Relaxed surfaces of Sc3B6Si (P2/m)

Miller indices refer to the conventional cell with roughly a = 6.3 Å, b = 3.6 Å, c = 39.2 Å, beta = 92.3°. A slab's termination, or an adsorbate's site, needn't be the most stable one. Unless it was free, the lattice is the bulk crystal's, which may come from another functional.

A (001) slab with B12Sc6 beyond the crystal's formula (B192Sc96Si30), relaxed in r2SCAN:
318
Lattice="3.5587 0 0 0 12.6341 0 0 0 90.8998" pbc="T T F"
Si 1.779 10.279 7.204
Si 1.779 8.393 8.567
Si 0 0.734 8.739
Si 1.779 2.398 8.673
Si 0 4.073 8.748
Si 0 6.81 8.7
Si 0 10.465 8.77
B 0 8.684 10.054
B 0 11.922 10.14
B 0 2.375 10.152
B 0 5.489 10.174
Sc 1.779 10.294 10.843
Sc 1.779 7.075 10.909
Sc 1.779 0.801 10.975
Sc 1.779 3.962 10.987
B 0 8.682 11.821
B 0 2.377 11.893
B 0 5.523 11.903
B 0 11.863 11.87
B 0 10.271 12.732
B 0 0.791 12.793
B 0 3.956 12.8
B 0 7.112 12.759
Sc 1.779 8.695 13.644
Sc 1.779 2.373 13.689
Sc 1.779 5.54 13.686
Sc 1.779 11.845 13.672
B 0 0.793 14.59
B 0 3.953 14.594
B 0 7.12 14.571
B 0 10.267 14.558
B 0 2.373 15.497
B 0 5.535 15.489
B 0 8.693 15.476
B 0 11.85 15.483
Sc 1.779 0.793 16.398
Sc 1.779 3.955 16.402
Sc 1.779 7.115 16.383
Sc 1.779 10.27 16.375
B 0 2.373 17.299
B 0 5.537 17.296
B 0 8.695 17.286
B 0 11.845 17.292
B 0 0.792 18.204
B 0 3.956 18.206
B 0 7.115 18.198
B 0 10.269 18.197
Sc 1.779 2.374 19.11
Sc 1.779 5.536 19.109
Sc 1.779 8.692 19.106
Sc 1.779 11.847 19.106
B 0 0.793 20.013
B 0 3.955 20.014
B 0 7.114 20.011
B 0 10.27 20.01
B 0 2.374 20.919
B 0 5.533 20.919
B 0 8.692 20.919
B 0 11.849 20.919
Sc 1.779 0.794 21.826
Sc 1.779 3.953 21.827
Sc 1.779 7.113 21.824
Sc 1.779 10.27 21.823
B 0 2.374 22.73
B 0 5.534 22.73
B 0 8.691 22.73
B 0 11.849 22.73
B 0 0.794 23.636
B 0 3.953 23.636
B 0 7.112 23.636
B 0 10.27 23.636
Sc 1.779 2.374 24.542
Sc 1.779 5.533 24.542
Sc 1.779 8.691 24.542
Sc 1.779 11.849 24.542
B 0 0.794 25.448
B 0 3.953 25.448
B 0 7.112 25.448
B 0 10.27 25.448
B 0 2.373 26.354
B 0 5.532 26.354
B 0 8.69 26.354
B 0 11.849 26.354
Sc 1.779 0.794 27.261
Sc 1.779 3.953 27.261
Sc 1.779 7.111 27.26
Sc 1.779 10.27 27.261
B 0 2.373 28.166
B 0 5.532 28.166
B 0 8.69 28.166
B 0 11.849 28.166
B 0 0.794 29.073
B 0 3.952 29.073
B 0 7.111 29.073
B 0 10.269 29.073
Sc 1.779 2.373 29.977
Sc 1.779 5.532 29.978
Sc 1.779 8.69 29.978
Sc 1.779 11.848 29.978
B 0 0.793 30.883
B 0 3.952 30.883
B 0 7.111 30.883
B 0 10.269 30.883
B 0 2.373 31.791
B 0 5.531 31.791
B 0 8.69 31.791
B 0 11.848 31.791
Sc 1.779 0.793 32.695
Sc 1.779 3.952 32.695
Sc 1.779 7.11 32.695
Sc 1.779 10.269 32.694
B 0 2.373 33.601
B 0 5.53 33.602
B 0 8.69 33.601
B 0 11.848 33.602
B 0 0.793 34.51
B 0 3.951 34.509
B 0 7.11 34.51
B 0 10.268 34.509
Sc 1.779 2.372 35.411
Sc 1.779 5.53 35.411
Sc 1.779 8.689 35.411
Sc 1.779 11.847 35.411
B 0 0.792 36.316
B 0 3.951 36.318
B 0 7.109 36.317
B 0 10.268 36.318
B 0 2.369 37.227
B 0 5.532 37.227
B 0 8.686 37.227
B 0 11.849 37.227
Sc 1.779 0.792 38.124
Sc 1.779 3.951 38.116
Sc 1.779 7.109 38.124
Sc 1.779 10.268 38.116
B 0 2.369 39.037
B 0 5.532 39.037
B 0 8.686 39.037
B 0 11.849 39.037
B 0 3.95 39.939
B 0 10.267 39.939
B 0 0.792 39.951
B 0 7.109 39.951
Sc 1.779 2.369 40.868
Sc 1.779 5.531 40.868
Sc 1.779 8.686 40.868
Sc 1.779 11.848 40.868
B 0 0.791 41.7
B 0 3.95 41.662
B 0 7.108 41.701
B 0 10.267 41.662
Si 0 2.363 42.93
Si 0 5.536 42.93
Si 0 8.68 42.93
Si 0 11.853 42.93
Si 1.779 2.783 44.363
Si 1.779 5.113 44.363
Si 1.779 9.1 44.363
Si 1.779 11.431 44.363
Si 1.779 1.953 46.537
Si 1.779 5.94 46.537
Si 1.779 8.27 46.537
Si 1.779 12.257 46.537
Si 0 2.374 47.97
Si 0 5.517 47.97
Si 0 8.691 47.97
Si 0 11.834 47.97
B 0 0.787 49.238
B 0 3.945 49.199
B 0 7.104 49.238
B 0 10.262 49.199
Sc 1.779 2.367 50.032
Sc 1.779 5.523 50.032
Sc 1.779 8.684 50.032
Sc 1.779 11.84 50.032
B 0 3.945 50.949
B 0 10.262 50.949
B 0 0.786 50.96
B 0 7.103 50.96
B 0 2.367 51.863
B 0 5.522 51.863
B 0 8.684 51.863
B 0 11.839 51.863
Sc 1.779 0.786 52.784
Sc 1.779 3.944 52.776
Sc 1.779 7.103 52.784
Sc 1.779 10.261 52.776
B 0 2.367 53.673
B 0 5.521 53.673
B 0 8.684 53.673
B 0 11.838 53.673
B 0 0.785 54.582
B 0 3.944 54.583
B 0 7.102 54.582
B 0 10.261 54.583
Sc 1.779 2.364 55.489
Sc 1.779 5.523 55.489
Sc 1.779 8.681 55.489
Sc 1.779 11.84 55.489
B 0 0.785 56.39
B 0 3.944 56.39
B 0 7.102 56.39
B 0 10.261 56.39
B 0 2.364 57.298
B 0 5.523 57.298
B 0 8.681 57.298
B 0 11.84 57.298
Sc 1.779 0.785 58.205
Sc 1.779 3.943 58.205
Sc 1.779 7.102 58.205
Sc 1.779 10.26 58.205
B 0 2.364 59.109
B 0 5.523 59.109
B 0 8.681 59.109
B 0 11.84 59.109
B 0 0.784 60.017
B 0 3.943 60.017
B 0 7.101 60.016
B 0 10.26 60.016
Sc 1.779 2.364 60.922
Sc 1.779 5.522 60.922
Sc 1.779 8.681 60.922
Sc 1.779 11.839 60.922
B 0 0.784 61.827
B 0 3.943 61.827
B 0 7.101 61.827
B 0 10.26 61.827
B 0 2.363 62.734
B 0 5.522 62.734
B 0 8.68 62.734
B 0 11.839 62.734
Sc 1.779 0.784 63.639
Sc 1.779 3.942 63.639
Sc 1.779 7.101 63.639
Sc 1.779 10.26 63.639
B 0 2.363 64.546
B 0 5.521 64.546
B 0 8.68 64.546
B 0 11.839 64.546
B 0 0.784 65.452
B 0 3.942 65.452
B 0 7.101 65.452
B 0 10.259 65.452
Sc 1.779 2.363 66.358
Sc 1.779 5.522 66.358
Sc 1.779 8.68 66.357
Sc 1.779 11.838 66.357
B 0 0.783 67.263
B 0 3.942 67.263
B 0 7.101 67.264
B 0 10.258 67.264
B 0 2.362 68.17
B 0 5.522 68.17
B 0 8.679 68.17
B 0 11.837 68.17
Sc 1.779 0.783 69.073
Sc 1.779 3.942 69.074
Sc 1.779 7.1 69.076
Sc 1.779 10.258 69.076
B 0 2.362 69.981
B 0 5.521 69.981
B 0 8.679 69.981
B 0 11.837 69.981
B 0 0.782 70.886
B 0 3.943 70.886
B 0 7.101 70.889
B 0 10.256 70.889
Sc 1.779 2.363 71.79
Sc 1.779 5.523 71.794
Sc 1.779 8.678 71.794
Sc 1.779 11.835 71.791
B 0 0.78 72.694
B 0 3.944 72.696
B 0 7.101 72.703
B 0 10.255 72.702
B 0 2.363 73.601
B 0 5.525 73.608
B 0 8.676 73.613
B 0 11.833 73.604
Sc 1.779 0.781 74.498
Sc 1.779 3.943 74.501
Sc 1.779 7.1 74.525
Sc 1.779 10.256 74.517
B 0 2.363 75.403
B 0 5.52 75.417
B 0 8.678 75.424
B 0 11.836 75.411
B 0 0.783 76.306
B 0 3.943 76.31
B 0 7.103 76.342
B 0 10.25 76.329
Sc 1.779 2.364 77.211
Sc 1.779 5.526 77.228
Sc 1.779 11.831 77.214
Sc 1.779 8.676 77.256
B 0 0.781 78.1
B 0 3.945 78.107
B 0 10.259 78.14
B 0 7.099 78.168
B 0 2.359 79.007
B 0 5.507 79.03
B 0 11.847 78.997
B 0 8.688 79.079
Sc 1.779 0.775 79.913
Sc 1.779 3.936 79.925
Sc 1.779 10.295 79.991
Sc 1.779 7.077 80.057
B 0 2.362 80.748
B 0 11.881 80.726
B 0 5.448 80.76
B 0 8.687 80.846
Si 0 6.906 82.13
Si 0 0.663 82.152
Si 1.779 2.338 82.227
Si 0 4.002 82.16
Si 0 10.56 82.2
Si 1.779 8.978 82.332
Si 1.779 7.092 83.696
